Relaxed structures: amorphous Zn79Ga16Hf5 oxide

A learned potential made each cell by melting and quenching, and DFT then relaxed it at 0 K.

A cell of the glass, with its volume free (Ga8Hf2O53Zn37), relaxed in r2SCAN+rVV10:
100
Lattice="10.7295 0 0 0 10.7295 0 0 0 10.7295" pbc="T T T"
Zn 6.964 10.404 0.092
O 3.274 5.471 0.156
O 10.655 1.093 0.256
Hf 7.332 3.363 0.284
O 9.311 3.769 0.64
Zn 3.369 3.533 0.724
Zn 5.115 5.338 0.893
Ga 2.284 6.91 0.895
O 0.84 8.642 0.91
O 6.968 5.287 0.978
Zn 10.216 10.139 1.115
O 0.652 5.952 1.362
O 5.653 9.536 1.359
Zn 10.583 2.627 1.506
O 1.954 2.554 1.555
O 8.718 7.544 1.63
Ga 10.502 7.553 1.965
O 7.128 2.464 2.119
O 4.38 1.351 2.328
O 4.31 4.407 2.461
Zn 7.849 5.909 2.537
O 3.082 7.328 2.484
Zn 4.901 7.926 2.563
O 9.18 10.342 2.721
O 1.408 0.025 2.924
Ga 2.602 1.428 2.906
Ga 5.176 10.573 2.904
Zn 5.445 2.954 3.023
Zn 0.271 5.082 3.095
Zn 7.891 8.771 3.1
Zn 7.958 1.136 3.156
O 6.468 7.191 3.267
O 0.078 3.115 3.354
Zn 2.055 8.977 3.498
Zn 3.542 5.679 3.616
O 0.327 7.882 3.671
O 4.078 9.382 3.758
O 6.733 10.485 3.846
Zn 10.566 0.419 3.935
O 9.12 5.216 3.915
O 1.747 5.342 4.361
O 2.855 1.922 4.633
O 9.012 1.619 4.788
Ga 9.673 3.394 4.835
O 5.628 3.015 4.943
Zn 1.886 3.509 4.904
O 8.117 8.231 5.054
O 4.252 6.537 5.229
Zn 6.215 7.135 5.222
Zn 10.004 8.526 5.209
Zn 1.456 6.809 5.57
Zn 3.935 8.576 5.595
O 2.068 8.68 5.578
Zn 7.023 9.825 5.643
Zn 8.802 6.05 5.74
O 10.451 10.335 5.745
Zn 6.795 4.023 5.859
Zn 4.189 2.261 5.981
O 0.374 3.176 6.051
O 8.633 3.97 6.287
O 10.367 6.937 6.413
O 5.606 8.728 6.446
Ga 9.28 0.84 6.501
O 6.957 5.891 6.53
Zn 3.657 5.447 6.655
O 2.955 3.688 6.825
Zn 1.36 10.005 6.835
O 7.697 0.127 7.106
O 2.08 0.897 7.484
O 4.977 1.894 7.747
O 2.065 6.46 7.664
Hf 1.341 2.792 7.785
O 9.966 1.681 7.994
Zn 9.212 3.652 8.122
Ga 0.354 7.173 8.127
Zn 6.165 8.718 8.245
O 4.842 5.361 8.313
O 0.589 9.001 8.327
Zn 6.565 1.053 8.37
Ga 6.704 5.719 8.4
Zn 3.635 0.8 8.667
Zn 4.494 3.47 8.867
O 0.219 4.058 8.872
O 7.557 4.202 9.01
Zn 3.344 6.372 9.121
O 6.996 7.337 9.209
O 5.574 10.188 9.299
O 2.686 2.729 9.457
Zn 9.336 0.738 9.569
O 10.033 6.713 9.55
Zn 1.56 9.249 9.896
O 7.51 1.488 10.037
O 3.114 7.964 10.245
O 2.861 10.662 10.225
Zn 8.595 7.794 10.281
Zn 10.386 5.053 10.438
O 8.746 9.747 10.427
Zn 1.785 1.442 10.661
O 5.249 3.422 10.67
Zn 4.31 9.467 10.675

A cell of the glass, with its volume free (Ga8Hf2O54Zn38), relaxed in r2SCAN+rVV10:
102
Lattice="10.7092 0 0 0 10.7092 0 0 0 10.7092" pbc="T T T"
O 8.167 5.641 0.01
O 4.287 2.008 0.149
Zn 3.562 8.191 0.245
Ga 9.033 2.182 0.36
O 7.251 2.643 0.364
O 8.235 8.305 0.391
Zn 3.811 5.098 0.674
Zn 6.665 6.702 0.839
Zn 1.03 3.238 0.907
O 5.669 4.938 0.886
Ga 3.398 0.666 1.045
O 0.237 6.432 1.128
Zn 6.5 9.363 1.092
O 9.481 0.576 1.169
Zn 10.047 8.095 1.267
Zn 0.743 10.521 1.401
O 9.856 3.416 1.51
Zn 9.365 5.406 1.522
O 1.795 1.489 1.608
O 2.398 4.313 1.749
O 3.45 6.927 1.704
Zn 6.096 3.296 1.832
Zn 1.695 6.144 2.318
O 6.303 7.754 2.508
O 4.132 10.547 2.483
O 6.944 10.691 2.466
O 1.312 9.184 2.708
Ga 8.759 10.622 2.746
O 9.375 8.901 2.969
Zn 2.77 2.871 3.053
Ga 4.658 7.254 3.074
O 4.741 2.687 3.229
Zn 9.02 2.937 3.245
O 8.6 6.171 3.17
Zn 5.473 0.815 3.438
O 7.198 3.53 3.458
Zn 7.821 7.955 3.691
Zn 2.818 9.766 3.659
O 4.515 5.652 4.049
Zn 0.277 8.134 4.019
O 9.131 1.134 4.07
O 1.381 6.356 4.245
O 4.05 8.339 4.459
Hf 5.569 4.092 4.556
O 1.984 2.952 4.765
O 9.919 3.931 4.77
Ga 8.7 5.336 4.771
Zn 1.1 4.614 5.18
Zn 7.604 0.391 5.332
Zn 3.129 6.693 5.301
O 5.631 0.553 5.402
O 7.689 9.123 5.355
O 2.695 10.532 5.526
Zn 9.947 2.102 5.64
O 7.084 5.014 5.676
O 10.618 9.197 5.678
Zn 4.637 9.626 5.824
O 9.272 6.703 5.896
Zn 2.3 1.714 6.176
O 4.763 3.489 6.29
Ga 1.574 9.337 6.416
O 8.185 1.881 6.457
O 2.176 7.647 6.681
Hf 9.009 8.56 6.774
O 4.584 6.308 6.907
Zn 5.147 1.643 6.952
Zn 6.606 6.422 6.998
O 0.481 1.839 7.091
Zn 7.623 3.581 7.298
O 1.156 4.722 7.261
Zn 10.298 5.881 7.349
Ga 4.728 4.651 7.754
O 4.611 9.318 7.77
O 3.377 1.546 7.862
O 9.281 4.32 8.001
Zn 3.613 7.616 7.994
O 7.415 7.804 7.996
O 9.069 10.135 8.104
O 1.467 9.903 8.183
Zn 7.976 1.034 8.254
Ga 0.043 3.263 8.276
O 6.477 4.868 8.31
Zn 0.041 0.411 8.442
O 6.363 2.097 8.366
O 10.127 7.509 8.392
Zn 3.288 10.498 8.692
Zn 1.959 5.366 8.945
Zn 6.149 8.968 8.968
O 3.738 4.542 9.292
O 9.653 1.86 9.351
Zn 3.109 2.68 9.422
Zn 0.947 8.304 9.357
O 2.498 7.141 9.543
Zn 8.606 7.074 9.539
O 1.274 3.485 9.692
O 6.951 10.496 9.965
Zn 5.949 1.412 10.142
Zn 6.893 4.346 10.078
Zn 8.892 9.942 10.229
O 3.105 10.025 10.541
O 5.487 8.079 10.586
O 0.078 9.434 10.63

A cell of the glass, with its volume free (Ga6Hf3O51Zn36), relaxed in r2SCAN+rVV10:
96
Lattice="10.629 0 0 0 10.629 0 0 0 10.629" pbc="T T T"
O 6.124 0.526 0.162
O 1.577 3.506 0.164
O 5.963 8.154 0.254
Zn 8.042 0.135 0.428
Zn 0.177 8.262 0.464
O 7.547 6.2 0.687
O 2.842 0.163 0.94
O 4.551 2.873 0.924
Zn 0.996 0.933 1.041
Zn 8.471 4.576 0.998
O 4.23 6.177 1.02
O 0.784 6.568 1.157
Zn 4.631 0.798 1.351
O 7.508 2.973 1.565
Ga 5.97 6.662 1.675
O 0.541 9.699 1.724
Zn 1.029 3.795 2.043
Zn 2.578 6.55 2.12
O 8.476 0.282 2.312
Zn 4.23 4.231 2.32
O 9.83 4.438 2.367
O 0.393 1.966 2.464
Zn 2.313 9.712 2.526
Zn 9.113 2.347 2.553
O 9.114 7.985 2.726
Zn 10.095 6.319 2.84
O 5.975 5.173 2.923
Ga 9.756 9.685 2.884
O 2.436 4.738 2.99
O 3.215 8.146 3.045
O 5.254 0.065 3.242
O 6.104 7.771 3.211
Zn 6.636 3.344 3.265
Ga 4.761 8.894 3.729
Zn 7.148 0.518 3.79
O 4.815 2.995 3.855
Zn 7.818 8.131 4.122
O 2.544 0.135 4.238
Zn 0.881 1.165 4.164
O 8.008 2.309 4.3
Zn 4.093 1.297 4.358
O 10.405 10.237 4.505
O 0.229 6.179 4.577
Zn 1.3 4.629 4.703
Zn 6.292 5.92 4.66
O 0.559 2.777 5.216
O 7.506 9.814 5.195
O 7.869 6.663 5.335
Zn 4.151 3.949 5.441
Zn 9.302 2.85 5.624
O 4.594 8.819 5.604
Zn 0.355 7.435 5.911
Zn 2.679 9.638 5.894
Zn 9.281 10.137 6.025
O 3.639 2.15 6.102
O 2.598 4.989 6.092
O 5.241 5.41 6.175
Zn 3.84 6.859 6.333
O 2.147 7.878 6.457
Zn 1.757 1.87 6.619
Zn 6.102 9.557 6.59
Zn 8.129 7.409 7.004
O 9.777 8.469 7.006
O 2.044 0.104 7.376
O 8.704 3.135 7.436
O 5.97 0.634 7.64
O 9.551 0.652 7.596
Zn 4.511 1.922 7.761
Ga 2.093 4.582 7.812
O 1.007 3.072 7.934
Zn 7.671 1.344 7.959
Zn 5.172 5.068 8.211
O 6.874 8.665 8.222
O 3.989 6.606 8.354
Zn 2.105 7.501 8.388
O 3.645 3.867 8.59
O 1.098 5.87 8.623
O 8.128 6.248 8.554
Zn 10.144 9.613 8.609
Ga 8.135 4.442 8.653
Hf 10.134 2.264 8.973
O 6.439 3.862 9.073
O 3.894 9.149 9.269
Zn 5.621 10.008 9.328
O 3.634 1.422 9.381
Hf 2.424 10.453 9.352
O 1.123 8.79 9.457
O 0.576 0.808 9.822
O 8.346 1.623 9.811
O 9.534 4.093 9.905
Hf 7.612 7.695 9.896
Zn 4.307 7.393 10.084
Ga 3.269 3.044 10.227
Zn 0.581 5.222 10.34
O 9.032 9.06 10.295
Zn 6.462 2.534 10.593

A cell of the glass, with its volume free (Ga8Hf2O53Zn37), relaxed in r2SCAN+rVV10:
100
Lattice="10.6606 0 0 0 10.6606 0 0 0 10.6606" pbc="T T T"
O 4.096 2.706 0.006
O 0.363 1.771 0.105
Zn 9.759 5.899 0.556
Zn 9.889 9.512 0.59
Zn 2.846 4.184 0.703
Ga 4.321 6.719 0.865
Zn 1.462 7.335 0.938
O 6.202 0.746 0.992
Zn 9.295 1.761 1.037
O 7.815 6.216 1.03
O 5.424 8.207 1.128
Ga 4.609 1.541 1.337
O 3.369 0.117 1.405
Zn 1.67 1.122 1.364
Ga 7.517 4.407 1.4
O 8.151 9.313 1.507
O 4.433 5.056 1.595
O 9.188 3.602 1.836
O 0.423 10.356 1.884
O 1.905 3.055 2.038
O 0.374 6.133 2.094
Zn 7.183 7.783 2.14
Ga 4.212 9.298 2.144
O 3.056 7.766 2.243
Zn 0.333 4.178 2.426
Zn 7.133 10.647 2.556
O 8.697 1.105 2.932
O 4.504 2.251 3.069
Zn 4.989 4.154 3.233
O 6.937 4.228 3.172
O 5.438 10.003 3.438
Ga 10.227 0.088 3.452
Zn 10.573 7.397 3.478
Zn 8.521 2.953 3.65
Zn 2.464 3.175 3.936
Zn 3.054 6.568 3.892
O 6.859 7.613 4.037
O 9.845 9.058 4.14
O 0.606 3.98 4.318
O 3.621 4.798 4.431
Zn 7.303 5.669 4.439
Zn 5.042 1.079 4.479
O 9.191 6.23 4.555
O 0.351 0.874 4.922
O 1.198 6.801 4.947
Zn 5.404 8.693 4.998
O 3.662 7.949 5.139
Zn 8.435 8.055 5.077
Ga 10.635 5.374 5.333
O 9 3.133 5.433
O 6.259 2.152 5.739
O 2.476 2.586 5.829
O 4.299 0.146 5.99
Zn 0.304 2.668 5.978
O 6.346 5.571 6.08
Zn 10.233 10.054 6.082
Zn 2.379 0.671 6.206
Zn 3.398 4.248 6.368
Ga 7.997 2.039 6.451
Hf 2.218 7.771 6.492
O 1.406 9.637 6.595
O 9.049 8.549 6.819
Zn 6.173 3.93 6.863
O 6.072 8.657 6.864
O 8.702 0.444 6.958
O 10.623 4.697 7.016
Zn 5.01 1.539 7.245
O 2.938 5.892 7.247
Zn 6.833 6.961 7.232
Zn 7.421 9.82 7.667
Zn 4.611 9.794 7.802
O 0.135 2.171 7.946
O 4.594 3.409 7.921
O 0.718 7.21 7.917
O 7.644 3.117 7.969
Zn 8.973 4.545 8.109
O 3.251 8.518 8.24
O 3.002 0.645 8.3
Zn 1.275 5.377 8.331
O 8.255 6.348 8.434
O 6.062 0.447 8.55
Hf 9.7 7.918 8.647
Zn 1.756 9.889 8.649
Zn 9.758 0.776 8.715
Zn 3.732 6.732 8.815
Zn 3.092 2.356 9.002
O 10.581 9.749 9.203
O 7.748 8.714 9.377
Ga 0.387 3.095 9.533
O 2.051 3.943 9.468
Zn 7.007 1.96 9.57
Zn 5.21 4.179 9.822
O 10.042 4.624 9.799
O 5.324 6.153 9.751
Zn 7.075 6.947 9.98
O 8.502 0.869 10.185
O 2.751 6.423 10.522
Zn 7.074 10.076 10.545
O 6.833 3.568 10.636
O 10.387 7.66 10.642

A cell of the glass, with its volume free (Ga8Hf2O53Zn37), relaxed in r2SCAN+rVV10:
100
Lattice="10.657 0 0 0 10.657 0 0 0 10.657" pbc="T T T"
Zn 8.292 5.148 0.175
O 2.433 5.462 0.163
Ga 4.705 9.901 0.152
O 3.361 8.418 0.27
Zn 1.699 1.169 0.496
O 8.369 3.182 0.508
Zn 2.817 3.603 0.54
O 5.817 3.916 0.589
O 0.66 10.163 0.555
Zn 4 6.552 0.672
O 3.412 0.456 1.006
Zn 0.734 5.752 1.032
Zn 10.073 2.955 1.216
O 8.397 10.468 1.177
Zn 2.001 9.019 1.525
O 5.57 9.753 1.865
Ga 10.092 10.617 1.871
O 7.71 5.57 2.023
O 6.171 1.811 2.069
O 1.199 7.276 2.114
Ga 6.923 3.688 2.185
Ga 7.004 0.141 2.346
Ga 4.357 1.382 2.327
O 0.254 1.551 2.338
O 3.132 2.852 2.304
O 0.381 4.334 2.377
O 4.123 6.194 2.539
Zn 6.151 6.33 2.975
O 8.461 3.168 3.196
Zn 10.449 7.765 3.24
Zn 3.992 4.425 3.336
Zn 9.292 4.865 3.327
O 2.81 9.021 3.331
O 10.362 9.637 3.445
Zn 4.707 9.234 3.545
Hf 1.249 2.882 3.634
Zn 2.681 7.046 3.59
O 5.885 4.377 3.719
O 7.575 0.151 4.062
O 4.556 0.694 4.098
O 5.845 7.823 4.126
O 9.857 6.385 4.265
Zn 1.575 10.051 4.39
O 1.694 1.243 4.732
Zn 8.448 2.111 4.71
O 2.87 3.707 4.739
Zn 9.152 10.02 4.96
O 0.154 3.555 5.164
Zn 6.144 0.712 5.329
Zn 3.495 1.917 5.286
O 2.563 6.422 5.432
Zn 6.142 4.152 5.662
Zn 6.706 7.507 5.733
O 6.936 2.416 5.937
Zn 1.535 4.789 5.946
Ga 9.243 6.663 5.945
O 8.528 8.422 5.916
O 9.338 0.965 6.011
O 7.682 5.648 6.08
O 1.429 9.334 6.142
Zn 0.101 2.164 6.635
Zn 1.397 7.557 6.702
Zn 4.12 6.324 6.751
O 3.791 1.414 7.096
O 6.381 10.458 7.058
O 5.049 4.692 7.188
O 10.532 6.41 7.181
Zn 2.384 10.58 7.187
O 5.647 7.528 7.32
Zn 8.125 9.463 7.519
Zn 8.158 1.693 7.63
Zn 8.164 4.529 7.61
O 1.573 4.095 7.773
O 9.457 3.202 7.859
Zn 5.123 9.28 7.941
O 1.063 1.119 8.071
O 2.763 6.988 8.087
Zn 5.4 1.295 8.181
Zn 2.519 2.432 8.273
O 6.685 2.741 8.627
O 3.463 9.844 8.684
O 8.787 0.153 8.793
Zn 2.544 5.271 8.927
O 8.236 8.025 8.909
Zn 9.981 7.146 8.99
Ga 6.514 7.151 9.038
O 0.678 8.581 9.024
Zn 0.046 3.898 9.139
O 7.357 5.423 9.124
Zn 0.013 10.414 9.078
Hf 5.479 4.292 9.245
Ga 2.487 8.381 9.27
O 3.704 3.341 9.476
O 4.984 6.205 9.731
O 5.951 8.784 9.834
O 5.819 0.619 10.023
Zn 7.57 9.907 10.072
O 10.14 5.562 10.179
Zn 6.84 2.149 10.612
O 0.998 2.832 10.555

A cell of the glass, with its volume free (Ga6Hf3O51Zn36), relaxed in r2SCAN+rVV10:
96
Lattice="10.5522 0 0 0 10.5522 0 0 0 10.5522" pbc="T T T"
O 8.406 1.736 0.111
O 2.786 5.62 0.131
Ga 6.564 7.867 0.066
O 3.127 1.282 0.211
O 2.137 8.173 0.206
O 5.222 4.3 0.301
O 0.573 0.151 0.534
O 0.269 3.233 0.829
Hf 4.651 2.404 0.911
O 8.323 4.744 0.864
O 9.801 7.89 0.932
Zn 1.162 4.89 1.043
Zn 3.628 7.113 1.091
Zn 1.535 1.845 1.244
Ga 9.011 3.098 1.241
Zn 7.412 0.414 1.262
Zn 6.591 5.124 1.446
O 6.934 7.263 1.798
Zn 1.029 7.883 1.763
O 5.876 1.352 2.025
Ga 8.536 8.119 2.271
O 3.269 2.924 2.438
Zn 10.43 10.429 2.366
O 1.176 6.086 2.517
O 8.558 9.938 2.498
O 4.09 7.742 2.757
O 8.402 2.666 2.921
O 0.702 1.485 3.081
O 5.756 4.944 3.177
O 1.157 9.097 3.242
Zn 5.655 6.93 3.397
O 9.163 7.233 3.748
Zn 5.344 0.774 3.769
Zn 4.131 3.996 3.792
Zn 3.098 8.96 3.804
Zn 2.458 1.653 3.879
Zn 6.932 3.397 3.874
Ga 0.077 6.151 3.949
Zn 10.015 2.604 3.984
O 3.577 0.19 4.27
O 10.238 4.491 4.633
O 5.303 2.59 4.702
Zn 0.378 8.991 4.964
O 6.496 10.476 5.123
O 6.33 7.145 5.182
O 0.991 6.982 5.449
Zn 8.212 7.605 5.409
O 1.971 2.601 5.529
O 3.578 4.965 5.503
O 7.269 4.184 5.619
Zn 1.499 4.454 5.556
O 9.421 2.099 5.837
O 3.698 8.499 5.766
Zn 5.631 8.898 5.833
Zn 8.289 0.421 5.863
Zn 5.717 5.309 5.868
O 9.207 9.223 5.913
Zn 2.944 6.788 6.159
Zn 5.881 1.565 6.28
O 1.154 10.282 6.285
Zn 3.107 10.303 6.436
Zn 0.672 1.622 6.636
Hf 8.979 4.067 6.555
Zn 3.48 3.127 6.701
O 8.679 6.238 6.78
O 4.119 1.341 7.024
Zn 0.011 6.56 7.145
O 0.417 4.636 7.162
O 7.3 1.129 7.525
Zn 10.439 9.595 7.513
O 5.636 5.496 7.813
Zn 7.063 6.812 7.8
O 6.126 8.584 7.752
O 3.024 6.704 8.176
O 8.406 3.886 8.448
O 0.599 1.918 8.518
O 3.113 3.777 8.507
O 0.306 7.882 8.549
Zn 4.307 8.283 8.503
O 3.232 9.85 8.595
Zn 7.099 10.104 8.608
Zn 1.093 3.751 8.833
Zn 4.108 1.026 8.919
O 9.152 9.915 8.914
Zn 7.308 2.43 9.065
Hf 4.285 5.186 9.26
Ga 1.672 6.834 9.5
O 7.986 7.098 9.549
Zn 9.998 1.041 9.745
O 5.604 1.873 9.739
Zn 8.979 5.276 9.706
O 0.38 5.462 9.745
Ga 9.439 8.302 9.759
O 4.967 7.156 10.111
Zn 2.133 10.064 10.168
O 6.815 9.641 10.48
